Relaxed structures from a DFT study of these cases:
- a Ga vacancy with added 3 H near the interface of amorphous SiO2 on amorphous InGaZnO4 (model 2)
- a Ga vacancy near the interface of amorphous SiO2 on amorphous InGaZnO4 (model 2)

They can include metastable forms and reference structures, such as a clean host or a free molecule. Learned potentials proposed many of the starting structures, and made any amorphous part.

A periodic cell (Ga19H3In20O150Si35Zn20), relaxed in r2SCAN:
247
Lattice="11 0 0 0 11 0 0 0 26.7144" pbc="T T T"
In 8.364 5.804 0.095
O 3.466 9.098 0.076
In 10.98 9.056 0.081
O 6.979 1.463 0.199
Zn 9.018 1.192 0.262
Zn 10.714 3.552 0.644
O 7.227 3.968 0.561
O 6.626 6.916 0.711
O 6.787 9.496 0.908
Zn 5.887 0.182 1.011
O 9.735 10.576 1.014
Ga 2.53 10.534 1.112
Zn 2.652 7.587 1.224
O 9.717 7.849 1.307
O 3.934 6.273 1.704
O 4.217 0.034 1.807
O 9.534 2.436 1.811
Zn 2.352 2.567 1.768
O 1.45 9.179 1.826
O 1.017 4.081 2.043
O 9.06 5.364 2.089
O 1.62 0.863 2.17
In 8.477 9.277 2.285
Zn 10.685 6.605 2.377
Zn 10.555 0.758 2.476
In 7.89 3.468 2.614
In 5.704 6.691 2.598
O 3.544 3.357 2.987
O 1.474 6.85 2.96
In 2.826 5.269 3.211
O 6.595 2.046 3.407
O 7.456 7.68 3.439
Ga 4.565 10.287 3.492
O 6.741 5.105 3.647
O 8.938 10.87 3.569
Ga 1.637 8.6 3.659
O 3.543 8.775 3.725
In 0.055 3.635 3.832
Ga 8.48 6.019 3.845
O 6.371 10.24 3.769
Zn 4.811 2.434 4.07
Zn 1.922 0.839 4.275
O 0.177 1.661 4.274
O 9.138 4.102 4.413
O 4.429 6.281 4.43
O 10.056 6.788 4.414
O 3.859 0.656 4.509
Ga 7.365 0.721 4.475
O 0.923 10.032 4.635
O 1.541 4.656 5.114
Zn 6.888 8.728 5.11
Zn 10.085 0.145 5.188
Ga 5.724 5.177 5.34
Ga 3.731 7.744 5.476
O 1.807 7.795 5.563
O 8.644 1.415 5.696
O 4.544 3.686 5.656
O 5.03 9.054 5.984
In 0.223 6.36 6.129
O 6.669 6.8 6.074
O 8.3 9.644 6.098
Ga 2.75 3.64 6.194
O 6.17 1.029 6.255
O 2.396 1.814 6.326
O 7.027 4.27 6.406
In 4.296 0.128 6.544
In 9.05 3.32 6.484
Ga 1.105 9.501 6.476
O 9.529 5.37 7.036
O 4.025 6.681 7.047
O 0.001 10.997 6.963
Zn 7.851 0.478 7.32
Zn 6.127 2.765 7.294
Ga 7.762 5.885 7.267
O 2.698 9.91 7.287
Ga 0.924 1.496 7.45
O 10.926 3.045 7.45
O 10.868 8.355 7.432
Zn 5.622 7.777 7.485
Ga 9.069 8.915 7.558
O 2.693 4.152 7.98
O 8.019 2.346 8.201
O 1.078 6.159 8.153
Ga 2.983 6.045 8.388
O 8.244 7.485 8.357
O 4.497 0.545 8.63
Zn 0.576 4.339 8.751
O 8.415 10.212 8.785
O 5.311 3.105 9.031
O 7.122 5.388 8.96
O 1.705 1.496 9.13
Zn 3.339 2.617 9.081
O 5.471 8.703 9.081
Ga 0.63 7.81 9.218
In 3.588 9.654 9.169
O 2.563 7.732 9.559
Ga 8.674 6.184 9.822
Ga 8.585 2.753 9.897
Ga 5.668 4.727 9.861
O 4.106 5.733 9.867
O 0.532 9.574 10.006
Zn 9.926 10.652 9.977
In 7.14 9.01 10.234
O 9.97 1.57 10.279
O 9.243 4.441 10.342
O 10.336 7.045 10.27
In 5.407 1.219 10.394
Ga 0.743 2.072 10.578
O 0.948 3.904 10.685
O 3.712 2.268 11.045
O 7.314 2.098 11.138
O 3.528 10.401 11.093
Ga 3.599 7.017 11.17
O 7.873 7.22 11.17
O 6.193 10.535 11.421
O 8.862 9.801 11.508
O 6.146 4.792 11.599
H 3.955 2.969 11.677
H 2.323 4.806 11.7
In 1.593 10.034 11.744
Zn 10.539 4.749 11.814
O 5.179 7.732 11.944
O 0.99 1.058 12.084
In 9.665 7.967 12.241
O 2.709 5.514 12.266
O 2.585 8.117 12.334
In 7.851 0.433 12.415
Zn 6.634 3.35 12.799
In 6.707 6.41 12.763
In 4.452 9.546 12.791
O 10.658 6.279 12.933
O 4.616 3.446 13.277
Zn 1.377 6.915 13.252
O 0.254 9.142 13.327
O 6.492 1.554 13.648
H 4.344 2.586 13.617
O 10.209 3.502 13.607
O 7.877 4.717 13.698
O 9.377 0.713 13.84
In 0.443 1.875 13.847
O 8.151 7.62 13.832
O 2.521 10.372 13.828
In 3.551 4.946 14.151
O 5.284 6.217 14.405
O 5.579 10.255 14.356
Si 1.216 9.755 14.507
O 2.135 2.877 14.626
Si 9.046 4.085 14.619
Si 5.757 0.758 14.872
O 2.242 6.313 15.069
Si 9.654 10.926 15.224
O 0.329 10.993 15.193
O 4.309 1.442 15.255
Si 8.164 8.09 15.373
O 8.921 9.521 15.352
O 8.273 2.925 15.465
Si 5.32 7.15 15.744
O 4.024 8.125 15.732
O 1.429 8.705 15.706
Si 3.168 2.436 15.789
O 9.788 4.941 15.809
O 6.625 8.06 15.888
O 3.925 3.896 16.148
Si 2.528 7.581 16.065
O 6.687 0.948 16.207
O 9.292 0.782 16.528
O 8.945 7.24 16.491
Si 8.029 1.787 16.571
O 5.147 6.101 16.979
O 2.402 1.91 17.076
Si 9.353 5.813 17.106
Si 4.681 4.628 17.424
O 2.455 7.33 17.648
O 5.921 3.741 17.891
O 8.142 5.085 17.908
O 8.062 2.408 18.059
O 10.499 6.088 18.214
O 0.461 0.69 18.319
Si 1.745 1.683 18.52
Si 7.405 3.797 18.547
O 3.632 4.679 18.627
O 1.267 3.076 19.184
Si 2.518 7.781 19.204
O 9.802 9.65 19.319
O 2.86 0.953 19.448
O 2.965 9.314 19.435
Si 10.742 10.965 19.578
Si 10.808 6.45 19.77
O 1.075 7.447 19.827
O 3.585 6.891 20.007
Si 3.762 5.301 20.127
O 7.382 3.844 20.157
Si 2.567 10.614 20.327
O 9.837 1.049 20.384
O 0.092 5.033 20.527
O 9.65 7.317 20.52
Si 1.201 3.846 20.615
O 0.976 10.536 20.552
O 5.216 5.12 20.732
Si 9.255 8.883 20.686
O 2.618 4.553 20.975
O 7.667 8.958 21.039
Si 6.48 4.392 21.394
O 0.95 2.708 21.735
Si 9.35 0.513 21.841
O 3.276 10.753 21.752
O 7.73 0.465 21.921
O 9.821 9.909 21.875
O 5.89 3.172 22.274
O 7.292 5.454 22.268
O 5.593 9.828 22.303
Si 7.184 9.951 22.26
Si 4.349 10.626 22.944
O 9.999 1.455 22.974
Si 0.429 2.207 23.178
O 9.587 4.98 23.396
O 8.78 7.389 23.381
O 4.898 1.052 23.468
Si 8.223 5.862 23.529
Si 5.318 2.594 23.655
O 7.79 9.701 23.747
O 1.356 1.191 24.05
O 3.957 3.339 24.196
O 0.453 3.474 24.161
O 3.717 9.83 24.192
O 0.92 5.992 24.288
Si 8.836 8.643 24.409
Si 10.753 4.879 24.488
O 6.466 2.815 24.787
O 3.22 7.307 24.816
O 7.52 5.616 24.931
O 10.27 9.159 24.859
Si 3.945 8.681 25.31
Si 2.036 6.36 25.404
O 5.551 8.443 25.424
Si 1.178 1.278 25.677
Si 3.454 3.511 25.727
O 8.12 8.149 25.806
O 2.729 4.94 25.92
O 10.202 4.896 26.034
O 10.767 1.875 26.199
O 2.373 2.351 26.258
O 1.479 10.819 26.292
Si 6.362 2.918 26.408
Si 6.686 8.277 26.543
O 1.287 7.15 26.599
O 4.75 3.179 26.686

A periodic cell (Ga19H3In20O150Si35Zn20), relaxed in r2SCAN:
247
Lattice="11 0 0 0 11 0 0 0 26.7144" pbc="T T T"
In 8.374 5.763 0.072
In 10.994 9.058 0.086
Zn 9.023 1.186 0.25
O 6.981 1.443 0.166
O 3.526 9.075 0.152
O 7.25 3.94 0.529
Zn 10.729 3.54 0.636
O 6.697 6.901 0.732
O 6.815 9.483 0.913
Zn 5.896 0.159 0.988
O 9.747 10.578 1.01
Ga 2.549 10.538 1.116
Zn 2.664 7.583 1.249
O 9.745 7.86 1.33
Zn 2.361 2.576 1.75
O 3.957 6.262 1.697
O 4.231 0.066 1.805
O 9.537 2.433 1.8
O 1.45 9.195 1.826
O 1.02 4.092 2.041
O 9.066 5.355 2.085
O 1.627 0.872 2.162
In 8.501 9.275 2.295
Zn 10.704 6.584 2.361
Zn 10.564 0.763 2.465
In 7.899 3.467 2.605
In 5.722 6.69 2.592
O 3.542 3.355 2.987
O 1.49 6.854 2.955
In 2.84 5.27 3.206
O 6.603 2.052 3.401
O 7.466 7.679 3.449
Ga 4.57 10.297 3.483
O 6.75 5.103 3.646
O 8.946 10.876 3.569
Ga 1.627 8.611 3.652
O 3.537 8.788 3.711
In 0.065 3.645 3.832
Ga 8.49 6.017 3.836
O 6.374 10.243 3.765
Zn 4.819 2.439 4.059
Zn 1.924 0.84 4.249
O 0.188 1.671 4.271
O 9.147 4.103 4.418
O 4.438 6.291 4.415
O 10.069 6.777 4.41
O 3.854 0.665 4.495
Ga 7.371 0.723 4.464
O 0.916 10.043 4.628
O 1.551 4.661 5.114
Zn 6.885 8.732 5.105
Zn 10.094 0.166 5.186
Ga 5.725 5.188 5.336
Ga 3.723 7.756 5.448
O 4.551 3.692 5.649
O 1.799 7.81 5.555
O 8.642 1.417 5.691
O 5.017 9.07 5.968
In 0.217 6.365 6.129
O 6.66 6.806 6.086
O 8.295 9.637 6.097
O 6.162 1.029 6.247
Ga 2.758 3.645 6.189
O 2.423 1.817 6.354
O 7.026 4.282 6.408
In 4.278 0.144 6.526
In 9.055 3.323 6.481
Ga 1.092 9.504 6.469
O 0.007 0.006 6.96
O 4.017 6.686 7.009
O 9.52 5.377 7.072
Zn 7.846 0.464 7.308
Zn 6.127 2.765 7.277
Ga 7.744 5.884 7.282
O 2.685 9.925 7.283
O 10.949 3.05 7.423
O 10.846 8.353 7.424
Ga 0.936 1.491 7.465
Zn 5.591 7.801 7.466
Ga 9.041 8.898 7.566
O 2.715 4.165 7.979
O 1.095 6.173 8.13
O 8.003 2.342 8.174
Ga 2.995 6.068 8.366
O 8.197 7.477 8.382
O 4.471 0.591 8.614
Zn 0.638 4.334 8.711
O 8.368 10.189 8.78
Zn 3.362 2.583 9.038
O 5.308 3.11 9.027
O 7.151 5.322 8.99
O 1.738 1.508 9.15
O 5.411 8.696 9.078
Ga 0.618 7.811 9.204
In 3.556 9.701 9.17
O 2.557 7.754 9.546
O 4.173 5.8 9.811
Ga 8.711 6.108 9.819
Ga 8.607 2.691 9.864
Ga 5.672 4.726 9.867
O 0.478 9.561 10.008
Zn 9.835 10.608 10.034
O 10.005 1.524 10.119
O 10.322 7.015 10.23
In 7.108 8.915 10.213
In 5.404 1.221 10.377
O 9.175 4.368 10.45
Ga 0.703 2.088 10.56
O 0.937 3.913 10.629
O 7.349 2.003 11.102
Ga 3.651 7.081 11.123
O 3.481 10.536 11.067
O 3.883 2.485 11.162
O 7.845 7.099 11.155
O 6.096 10.482 11.327
H 4.373 3.303 11.361
O 8.751 9.713 11.506
O 5.869 4.644 11.716
H 2.41 4.916 11.688
In 1.548 10.098 11.711
Zn 10.566 4.676 11.854
O 5.228 7.759 11.941
O 0.918 1.101 12.082
O 2.811 5.649 12.2
In 9.64 7.909 12.219
O 2.654 8.224 12.291
In 7.582 0.268 12.52
H 3.135 2.818 12.58
Zn 6.996 3.322 12.609
In 6.686 6.343 12.74
In 4.387 9.584 12.763
O 10.729 6.271 12.876
Zn 1.404 7.019 13.19
O 0.26 9.075 13.247
O 2.691 3.195 13.385
O 6.193 1.831 13.51
O 8.046 4.686 13.549
O 10.351 3.455 13.608
O 9.017 0.684 13.845
O 8.153 7.529 13.803
O 2.429 10.454 13.792
In 0.884 2.037 13.889
In 3.483 4.939 14.129
O 5.658 10.452 14.153
O 5.261 6.093 14.362
Si 1.122 9.796 14.45
Si 9.174 4.072 14.571
Si 5.626 0.962 14.761
O 2.201 6.352 15.026
O 0.171 10.998 15.035
O 4.149 1.44 15.241
Si 9.523 10.932 15.154
Si 8.139 8.056 15.329
O 8.916 9.459 15.313
O 8.337 2.979 15.436
O 4.005 8.143 15.521
Si 5.274 7.138 15.641
O 1.633 2.476 15.692
O 9.837 5.005 15.745
O 6.563 8.067 15.736
O 1.402 8.763 15.654
Si 2.513 7.645 15.979
O 6.606 1.118 16.058
Si 3.156 2.361 16.105
O 3.889 3.917 16.1
O 9.188 0.732 16.508
Si 7.999 1.821 16.5
O 8.835 7.214 16.502
O 5.08 6.158 16.913
Si 9.371 5.813 17.074
Si 4.646 4.677 17.382
O 3.143 1.916 17.644
O 2.543 7.457 17.57
O 5.914 3.829 17.832
O 8.208 5.041 17.893
O 7.989 2.391 18.01
O 10.526 6.144 18.158
O 0.737 0.752 18.394
Si 7.39 3.796 18.509
O 3.636 4.77 18.614
Si 2.008 1.739 18.773
Si 2.575 7.879 19.135
O 1.39 3.152 19.255
O 9.851 9.755 19.264
O 2.992 9.417 19.4
Si 10.855 0.021 19.559
Si 10.851 6.525 19.707
O 1.131 7.504 19.731
O 2.89 1.041 19.944
O 3.651 7.004 19.942
O 7.356 3.837 20.119
Si 3.803 5.415 20.103
O 9.95 1.117 20.361
O 0.133 5.127 20.498
O 9.701 7.408 20.452
Si 2.568 10.556 20.49
Si 1.264 3.967 20.649
Si 9.296 8.971 20.622
O 0.971 10.453 20.602
O 5.262 5.223 20.695
O 2.665 4.714 21
O 7.708 9.033 20.992
Si 6.493 4.437 21.358
Si 9.414 0.578 21.804
O 1.002 2.853 21.791
O 9.84 9.965 21.846
O 7.791 0.531 21.902
O 3.214 10.429 21.937
O 7.357 5.466 22.224
Si 7.256 10.009 22.243
O 5.862 3.254 22.256
O 5.666 9.878 22.337
O 10.054 1.512 22.951
Si 4.395 10.603 23.006
Si 0.474 2.268 23.193
O 4.837 1.113 23.353
O 9.627 4.992 23.4
O 8.81 7.402 23.368
Si 8.259 5.873 23.505
Si 5.292 2.632 23.614
O 7.859 9.735 23.732
O 1.393 1.226 24.048
O 3.947 3.376 24.194
O 0.483 3.494 24.23
O 0.942 6.022 24.296
Si 8.88 8.656 24.396
O 3.875 9.92 24.364
Si 10.781 4.906 24.504
O 6.446 2.794 24.755
O 3.223 7.36 24.825
O 7.538 5.616 24.899
O 10.317 9.158 24.854
Si 2.056 6.391 25.412
Si 4.003 8.678 25.381
O 5.59 8.358 25.459
Si 1.208 1.286 25.675
Si 3.463 3.538 25.728
O 8.168 8.157 25.798
O 2.754 4.974 25.93
O 10.226 4.918 26.05
O 10.789 1.859 26.208
O 2.383 2.379 26.27
O 1.53 10.825 26.281
Si 6.366 2.899 26.377
O 1.302 7.166 26.614
Si 6.745 8.256 26.555
O 4.764 3.19 26.677

A periodic cell (Ga19H3In20O150Si35Zn20), relaxed in r2SCAN:
247
Lattice="11 0 0 0 11 0 0 0 26.7144" pbc="T T T"
In 8.373 5.767 0.087
In 10.983 9.043 0.085
Zn 9.013 1.169 0.247
O 6.972 1.44 0.16
O 3.519 9.065 0.152
O 7.239 3.937 0.533
Zn 10.715 3.525 0.635
O 6.692 6.9 0.742
O 6.793 9.479 0.916
Zn 5.881 0.16 0.981
O 9.734 10.56 1.013
Ga 2.537 10.529 1.11
Zn 2.655 7.571 1.243
O 9.724 7.834 1.319
Zn 2.347 2.564 1.743
O 3.939 6.244 1.697
O 4.218 0.058 1.801
O 9.522 2.418 1.801
O 1.438 9.183 1.816
O 1 4.077 2.045
O 9.049 5.338 2.098
O 1.613 0.86 2.161
In 8.481 9.251 2.289
Zn 10.683 6.566 2.365
Zn 10.549 0.744 2.461
In 7.878 3.449 2.601
In 5.701 6.67 2.595
O 1.469 6.841 2.948
O 3.523 3.342 2.986
In 2.816 5.254 3.204
O 6.58 2.033 3.399
O 7.443 7.66 3.453
Ga 4.55 10.28 3.475
Ga 1.613 8.596 3.641
O 8.915 10.854 3.562
O 6.726 5.079 3.653
O 3.522 8.769 3.708
In 0.034 3.619 3.828
Ga 8.462 5.996 3.843
O 6.349 10.224 3.776
Zn 4.796 2.421 4.061
Zn 1.902 0.826 4.243
O 0.153 1.645 4.269
O 9.117 4.081 4.423
O 4.414 6.271 4.42
O 10.039 6.764 4.407
O 3.838 0.645 4.491
Ga 7.344 0.704 4.461
O 0.894 10.022 4.611
O 1.515 4.647 5.111
Zn 6.855 8.708 5.106
Zn 10.055 0.126 5.17
Ga 5.703 5.157 5.341
Ga 3.7 7.736 5.453
O 1.773 7.79 5.547
O 4.522 3.676 5.647
O 8.606 1.38 5.699
O 4.998 9.042 5.977
In 0.184 6.348 6.113
O 6.644 6.757 6.089
O 8.257 9.606 6.109
Ga 2.735 3.637 6.179
O 6.132 1.025 6.269
O 2.382 1.81 6.297
O 6.99 4.234 6.436
In 4.258 0.13 6.522
In 9.006 3.287 6.478
Ga 1.058 9.472 6.451
O 10.963 10.966 6.932
O 3.986 6.671 7.018
O 9.498 5.335 7.079
Zn 7.803 0.423 7.314
Zn 6.098 2.736 7.348
Ga 7.712 5.833 7.308
O 2.651 9.913 7.258
Ga 0.898 1.46 7.381
O 10.89 3.002 7.414
O 10.808 8.326 7.417
Zn 5.586 7.756 7.463
Ga 8.997 8.862 7.579
O 2.679 4.139 7.974
O 1.08 6.166 8.102
O 7.99 2.295 8.214
Ga 2.975 6.041 8.377
O 8.175 7.423 8.381
O 4.433 0.585 8.616
Zn 0.563 4.349 8.638
O 8.317 10.15 8.791
O 7.089 5.29 9.021
O 1.653 1.454 9.074
Zn 3.284 2.57 9.062
O 5.252 3.088 9.097
O 5.399 8.673 9.059
In 3.554 9.669 9.124
Ga 0.575 7.768 9.187
O 2.511 7.747 9.566
O 4.149 5.798 9.82
Ga 8.662 6.086 9.827
Ga 8.548 2.67 9.915
Ga 5.621 4.694 9.956
O 0.38 9.518 10.004
Zn 9.745 10.568 10.06
O 10.309 6.949 10.234
O 9.925 1.478 10.329
In 7.023 8.898 10.282
In 5.35 1.255 10.402
Ga 0.618 2.117 10.421
O 0.872 3.915 10.545
O 9.135 4.348 10.458
O 3.428 10.408 11.039
O 7.281 2.016 11.139
O 3.607 2.199 11.097
Ga 3.647 7.08 11.136
O 7.847 7.097 11.169
O 6.033 10.51 11.345
O 8.677 9.697 11.535
H 2.306 1.41 11.743
In 1.537 9.912 11.659
O 5.877 4.691 11.782
Zn 10.563 4.727 11.8
H 2.575 4.849 11.768
H 3.553 2.768 11.922
O 5.245 7.792 11.915
O 1.321 1.23 11.955
O 2.838 5.673 12.215
In 9.638 7.915 12.223
O 2.653 8.169 12.36
In 7.524 0.268 12.563
Zn 6.97 3.345 12.658
In 6.71 6.365 12.771
In 4.377 9.59 12.785
O 10.729 6.281 12.887
Zn 1.44 6.907 13.247
O 0.232 9.156 13.207
O 2.871 3.261 13.311
O 6.182 1.855 13.554
O 10.402 3.454 13.579
O 8.099 4.689 13.55
O 2.45 10.473 13.721
O 9.016 0.67 13.826
In 1.115 2.292 13.846
O 8.168 7.561 13.818
In 3.596 4.923 14.133
O 5.692 10.466 14.153
O 5.324 6.144 14.398
Si 1.141 9.844 14.41
Si 9.227 4.066 14.564
Si 5.644 0.966 14.8
O 0.217 0.048 15.003
O 2.279 6.35 15.05
Si 9.575 10.957 15.134
O 4.168 1.401 15.308
Si 8.186 8.084 15.347
O 8.998 9.467 15.329
O 8.381 2.982 15.432
O 4.051 8.187 15.536
O 1.437 8.772 15.578
O 1.695 2.5 15.743
O 9.902 4.991 15.741
Si 5.323 7.185 15.678
O 6.614 8.115 15.78
Si 2.553 7.675 15.965
O 6.645 1.123 16.079
O 3.983 3.913 16.136
Si 3.219 2.381 16.158
O 9.234 0.745 16.497
Si 8.044 1.829 16.505
O 8.877 7.198 16.489
O 5.117 6.196 16.943
Si 9.435 5.809 17.067
Si 4.7 4.707 17.409
O 2.555 7.522 17.561
O 3.189 1.94 17.698
O 5.971 3.876 17.875
O 8.291 5.036 17.911
O 8.029 2.399 18.016
O 10.589 6.165 18.145
O 0.765 0.776 18.406
Si 7.45 3.808 18.531
O 3.66 4.792 18.617
Si 2.032 1.764 18.802
Si 2.601 7.911 19.133
O 1.407 3.177 19.271
O 9.863 9.778 19.255
O 3.015 9.448 19.412
Si 10.871 0.04 19.557
Si 10.883 6.549 19.7
O 1.163 7.527 19.74
O 3.683 7.03 19.93
O 2.891 1.067 19.99
O 7.405 3.849 20.142
Si 3.825 5.44 20.103
O 9.963 1.134 20.359
O 9.721 7.429 20.432
O 0.149 5.155 20.504
Si 2.574 10.572 20.508
Si 9.308 8.988 20.608
O 0.976 10.46 20.605
Si 1.282 3.998 20.661
O 5.287 5.233 20.685
O 2.683 4.749 21.006
O 7.718 9.043 20.98
Si 6.508 4.444 21.361
Si 9.419 0.591 21.797
O 1.014 2.888 21.806
O 9.844 9.979 21.84
O 7.796 0.54 21.894
O 3.209 10.425 21.958
O 7.348 5.476 22.244
Si 7.262 10.017 22.23
O 5.862 3.261 22.25
O 5.671 9.885 22.326
O 10.057 1.526 22.945
Si 4.404 10.605 23.01
Si 0.476 2.28 23.195
O 4.846 1.117 23.352
O 9.616 4.985 23.413
O 8.813 7.403 23.377
Si 8.255 5.878 23.52
Si 5.293 2.637 23.609
O 7.859 9.74 23.722
O 1.391 1.23 24.045
O 3.943 3.373 24.189
O 0.476 3.492 24.249
O 0.929 6.02 24.293
Si 8.873 8.662 24.397
O 3.894 9.927 24.375
Si 10.772 4.903 24.514
O 6.445 2.804 24.752
O 3.208 7.365 24.812
O 7.537 5.628 24.917
O 10.31 9.166 24.856
Si 2.048 6.391 25.404
Si 3.997 8.673 25.379
O 5.579 8.334 25.46
Si 1.202 1.282 25.672
Si 3.457 3.537 25.723
O 8.156 8.174 25.8
O 2.75 4.975 25.921
O 10.222 4.918 26.063
O 10.78 1.845 26.211
O 2.374 2.38 26.27
O 1.528 10.821 26.274
Si 6.359 2.9 26.374
O 1.294 7.16 26.608
Si 6.733 8.251 26.557
O 4.756 3.187 26.673

A periodic cell (Ga19H3In20O150Si35Zn20, charge +2), relaxed in r2SCAN:
247
Lattice="11 0 0 0 11 0 0 0 26.7144" pbc="T T T"
In 10.951 9.024 -0.002
In 8.382 5.881 0.116
Zn 8.986 1.172 0.216
O 6.956 1.514 0.193
Zn 10.691 3.538 0.618
O 7.192 4.019 0.589
O 6.598 6.958 0.685
Zn 5.824 0.209 0.913
O 6.711 9.517 0.878
Ga 2.499 10.508 1.035
O 9.69 10.529 0.951
Zn 2.672 7.591 1.157
O 9.673 7.769 1.22
Zn 2.351 2.533 1.705
O 3.897 6.247 1.686
O 4.17 0.042 1.769
O 9.541 2.408 1.844
O 1.447 9.147 1.792
O 1.008 4.048 2.033
O 1.558 0.832 2.111
O 9.043 5.336 2.119
In 8.429 9.216 2.185
Zn 10.659 6.567 2.34
Zn 10.517 0.687 2.408
In 7.863 3.446 2.579
In 5.686 6.622 2.556
O 3.476 3.283 3.029
O 1.426 6.799 2.958
In 2.78 5.216 3.152
O 6.579 2.018 3.402
O 7.421 7.633 3.41
Ga 4.528 10.258 3.428
O 8.942 10.773 3.512
Ga 1.632 8.547 3.609
O 6.728 5.059 3.67
O 3.531 8.732 3.703
In 0.019 3.528 3.775
Ga 8.453 5.987 3.847
O 6.326 10.198 3.751
Zn 1.893 0.711 4.104
Zn 4.789 2.372 4.064
O 0.209 1.587 4.338
Ga 7.385 0.643 4.35
O 9.128 4.037 4.419
O 4.413 6.204 4.413
O 10.007 6.765 4.437
O 3.785 0.594 4.497
O 0.893 9.948 4.621
Zn 6.842 8.657 5.043
Zn 10.1 0.053 5.149
O 1.501 4.574 5.126
Ga 5.714 5.123 5.352
Ga 3.718 7.653 5.447
O 1.809 7.727 5.543
O 8.603 1.261 5.641
O 4.548 3.62 5.681
O 5.022 8.953 5.956
In 0.223 6.298 6.068
O 6.697 6.672 6.143
O 8.258 9.489 6.072
Ga 2.751 3.612 6.167
O 6.098 0.928 6.285
In 8.991 3.183 6.393
O 6.995 4.157 6.462
Ga 1.097 9.386 6.453
In 4.26 10.998 6.504
O 2.534 1.784 6.6
O 4.049 6.599 7.041
O 0.005 10.877 6.986
O 9.568 5.244 7.121
Zn 7.78 0.258 7.223
Zn 6.055 2.636 7.311
O 10.853 2.873 7.341
Ga 7.758 5.694 7.339
O 2.686 9.789 7.3
O 10.84 8.229 7.406
Ga 0.903 1.383 7.45
Zn 5.618 7.726 7.46
Ga 9.024 8.708 7.499
O 2.687 4.092 8
O 7.926 2.146 8.093
O 1.187 6.13 8.093
Zn 0.561 4.304 8.38
Ga 3.097 5.951 8.441
O 8.194 7.309 8.418
O 4.373 0.523 8.633
Zn 3.344 2.303 8.664
O 8.444 10.029 8.719
O 5.504 8.719 9.034
O 7.358 4.997 9.134
O 1.563 1.572 9.216
O 5.254 2.961 9.156
Ga 0.749 7.687 9.18
In 3.565 9.552 9.189
Ga 8.475 2.549 9.738
O 2.673 7.581 9.666
Zn 10.109 10.352 9.691
Ga 8.862 6.066 9.79
O 4.31 5.695 9.875
O 0.804 9.476 9.883
Ga 5.752 4.571 9.985
O 9.462 4.16 10.116
O 9.731 1.266 10.233
O 10.462 6.914 10.228
In 7.2 8.755 10.216
O 10.896 3.901 10.339
In 5.31 1.099 10.457
Ga 0.482 1.942 10.636
O 3.677 10.565 11.07
O 7.355 2.088 11.185
O 8.005 6.938 11.187
Ga 3.747 6.91 11.28
O 9.081 9.468 11.303
O 6.442 10.491 11.319
H 2.623 2.896 11.75
H 4.596 3.265 11.716
In 1.709 10.035 11.74
O 4.204 2.374 11.774
O 1.636 3.02 11.848
O 6.009 4.571 11.829
O 5.444 7.682 11.847
In 8.362 0.31 11.929
O 0.449 0.691 12.005
In 9.813 7.732 12.247
Zn 0.629 4.658 12.262
O 2.863 5.654 12.415
O 2.941 8.356 12.392
In 4.782 9.549 12.622
Zn 7.14 3.249 12.787
In 6.826 6.255 12.813
O 0.048 6.263 12.948
H 5.001 2.2 13.088
O 0.478 9.014 13.345
Zn 1.643 7.205 13.383
O 8.271 4.549 13.635
In 1.088 1.81 13.68
O 5.721 2.248 13.811
O 10.63 3.333 13.772
O 8.328 7.391 13.813
O 2.259 10.916 13.823
O 8.664 0.553 13.895
O 5.515 10.615 14.171
In 3.534 5.111 14.262
O 5.37 6.221 14.428
O 2.575 3.151 14.515
Si 1.133 9.97 14.518
Si 9.413 3.972 14.677
Si 5.526 1.003 14.934
O 0.044 0.119 14.977
Si 9.411 10.867 15.132
O 2.295 6.567 15.203
Si 8.291 7.968 15.329
O 9.205 9.284 15.263
O 8.587 2.883 15.555
O 6.717 8.207 15.649
O 4.123 1.343 15.693
Si 5.427 7.268 15.709
O 4.168 8.281 15.667
O 10.046 4.958 15.825
O 1.637 9.076 15.75
Si 3.264 2.664 15.913
O 6.615 1.245 16.08
Si 2.655 7.87 16.123
O 4.173 4.049 16.169
O 9.038 0.512 16.549
O 8.803 7.058 16.535
Si 8.05 1.777 16.591
O 2.158 2.408 17.018
O 5.321 6.295 17.001
Si 9.536 5.762 17.152
Si 4.864 4.824 17.478
O 2.628 7.634 17.696
O 6.091 3.943 17.949
O 8.503 4.905 18.046
O 8.032 2.313 18.106
O 10.671 6.27 18.186
O 0.386 0.946 18.255
Si 1.656 1.946 18.484
Si 7.549 3.756 18.64
O 3.726 4.874 18.595
O 1.2 3.284 19.247
O 2.836 1.161 19.289
Si 2.634 7.996 19.277
O 9.818 9.841 19.26
Si 10.725 0.173 19.525
O 3.079 9.522 19.527
Si 10.904 6.651 19.762
O 1.169 7.651 19.838
Si 3.83 5.449 20.126
O 3.675 7.046 20.051
O 7.445 3.796 20.242
Si 2.593 10.874 20.277
O 9.818 1.224 20.371
O 9.701 7.503 20.446
O 0.998 10.773 20.465
O 0.149 5.268 20.587
Si 9.275 9.056 20.614
Si 1.22 4.05 20.673
O 5.29 5.18 20.684
O 2.678 4.703 20.961
O 7.683 9.104 20.957
Si 6.485 4.396 21.412
O 3.29 0.082 21.71
Si 9.343 0.65 21.818
O 0.97 2.913 21.796
O 9.837 10.055 21.823
O 7.724 0.585 21.917
O 5.569 9.958 22.197
Si 7.167 10.061 22.189
O 5.816 3.198 22.267
O 7.264 5.447 22.321
Si 4.338 10.734 22.891
O 9.998 1.577 22.961
Si 0.431 2.308 23.186
O 9.557 4.985 23.438
O 8.747 7.41 23.362
O 4.93 1.074 23.58
Si 8.204 5.886 23.555
Si 5.297 2.639 23.672
O 7.753 9.742 23.673
O 1.344 1.247 24.03
O 3.679 9.833 24.064
O 3.918 3.363 24.201
O 0.446 3.507 24.257
O 0.88 6.03 24.272
Si 8.788 8.69 24.352
Si 10.728 4.914 24.52
O 6.446 2.919 24.793
O 3.195 7.319 24.759
O 10.231 9.197 24.799
O 7.519 5.677 24.975
Si 3.912 8.711 25.208
Si 2.017 6.382 25.363
O 5.514 8.469 25.356
Si 1.146 1.293 25.649
Si 3.419 3.536 25.725
O 8.079 8.242 25.774
O 2.692 4.965 25.916
O 10.201 4.943 26.08
O 10.733 1.863 26.209
O 1.439 10.82 26.244
O 2.342 2.362 26.273
Si 6.334 2.979 26.41
Si 6.633 8.307 26.487
O 1.28 7.181 26.566
O 4.714 3.21 26.698
O 3.443 9.122 26.705
